Relaxed structures from a DFT study of the aqueous cleavage of the Si-N bond of Si(OH)3-N(SiH3)2 (a cluster model of silicon nitride) by water (helped by NH4⁺); 3 further explicit waters

They can include metastable forms and fragments. Learned potentials proposed many of the starting structures.

The reactants' complex (21 H, 2 N, 7 O and 3 Si atoms, charge +1, singlet), relaxed in B3LYP-D4 in a continuum of water:
33
pbc="F F F"
O -0.683 -0.098 0.941
Si -0.216 -1.115 -0.271
O 0.046 -0.278 -1.652
O 1.12 -1.884 0.279
N -1.421 -2.277 -0.656
Si -2.004 -2.458 -2.294
Si -2.096 -3.306 0.584
O -1.92 2.218 0.193
N 1.376 1.32 2.285
O 2.012 1.561 -1.318
O 3.17 -0.074 0.556
O 0.645 3.263 0.309
H -1.227 0.686 0.685
H 0.757 0.413 -1.634
H 1.918 -1.324 0.44
H -2.683 -1.234 -2.783
H -2.99 -3.568 -2.266
H -0.914 -2.809 -3.235
H -3.558 -3.086 0.725
H -1.879 -4.738 0.26
H -1.43 -2.991 1.869
H -2.335 2.195 -0.685
H -2.597 2.588 0.783
H 1.449 1.476 3.294
H 0.565 0.712 2.051
H 1.236 2.215 1.778
H 2.229 0.859 1.917
H 2.42 1.99 -2.086
H 1.571 2.279 -0.797
H 2.962 0.531 -0.196
H 4.106 -0.311 0.471
H 0.679 4.228 0.219
H -0.307 3.015 0.236

The products' complex (21 H, 2 N, 7 O and 3 Si atoms, charge +1, singlet), relaxed in B3LYP-D4 in a continuum of water:
33
pbc="F F F"
O -0.771 0.221 1.917
Si -0.607 1.507 0.918
O 0.009 1.001 -0.528
O -2.013 2.27 0.6
N 2.259 -0.627 -0.081
Si 3.285 -0.411 -1.474
Si 1.575 -2.154 0.427
O 2.804 1.477 2.033
N -1.845 0.336 -2.517
O -2.527 -1.67 0.98
O 0.351 2.6 1.65
O -3.74 0.384 -0.412
H -1.364 -0.513 1.626
H 0.799 0.4 -0.468
H -2.744 1.705 0.252
H 4.68 -0.871 -1.243
H 3.315 1.026 -1.836
H 2.702 -1.206 -2.583
H 1.492 -2.171 1.904
H 2.419 -3.284 -0.042
H 0.22 -2.335 -0.151
H 3.575 2.017 1.797
H 2.976 1.182 2.941
H -1.692 -0.582 -2.949
H 2.521 -0.015 0.708
H -1.946 1.043 -3.252
H -1.042 0.577 -1.891
H -2.997 -2.2 1.643
H -2.701 0.312 -1.922
H 1.272 2.295 1.847
H -2.071 -2.314 0.413
H -3.483 -0.422 0.096
H -4.708 0.421 -0.4

An intermediate (21 H, 2 N, 7 O and 3 Si atoms, charge +1, singlet), relaxed in B3LYP-D4 in a continuum of water:
33
pbc="F F F"
O 1.07 -1.524 -1.348
Si 0.199 -0.764 -0.162
O -0.557 0.636 -0.563
O -0.037 -1.42 1.332
N -1.377 -1.801 -0.782
Si -2.913 -0.871 -0.522
Si -1.428 -3.498 -0.149
O 1.771 0.106 0.434
N -0.249 2.749 0.963
O 1.629 0.037 3.079
O 2.588 2.093 -1.002
O 0.509 1.917 -2.76
H 2.024 -1.361 -1.347
H 0.698 2.807 1.343
H 0.494 -1.091 2.084
H -3.102 0.083 -1.627
H -3.997 -1.885 -0.561
H -2.883 -0.252 0.813
H -2.141 -3.466 1.142
H -2.197 -4.29 -1.136
H -0.057 -4.023 -0.027
H 1.86 0.273 1.409
H 2.124 0.901 -0.099
H -1.245 -1.866 -1.802
H -0.89 2.751 1.76
H -0.415 3.618 0.45
H -0.423 1.47 0.047
H 2.374 -0.294 3.606
H 1.23 0.75 3.603
H 3.429 1.905 -1.445
H 1.908 2.129 -1.725
H -0.012 1.449 -2.065
H 0.016 2.732 -2.943
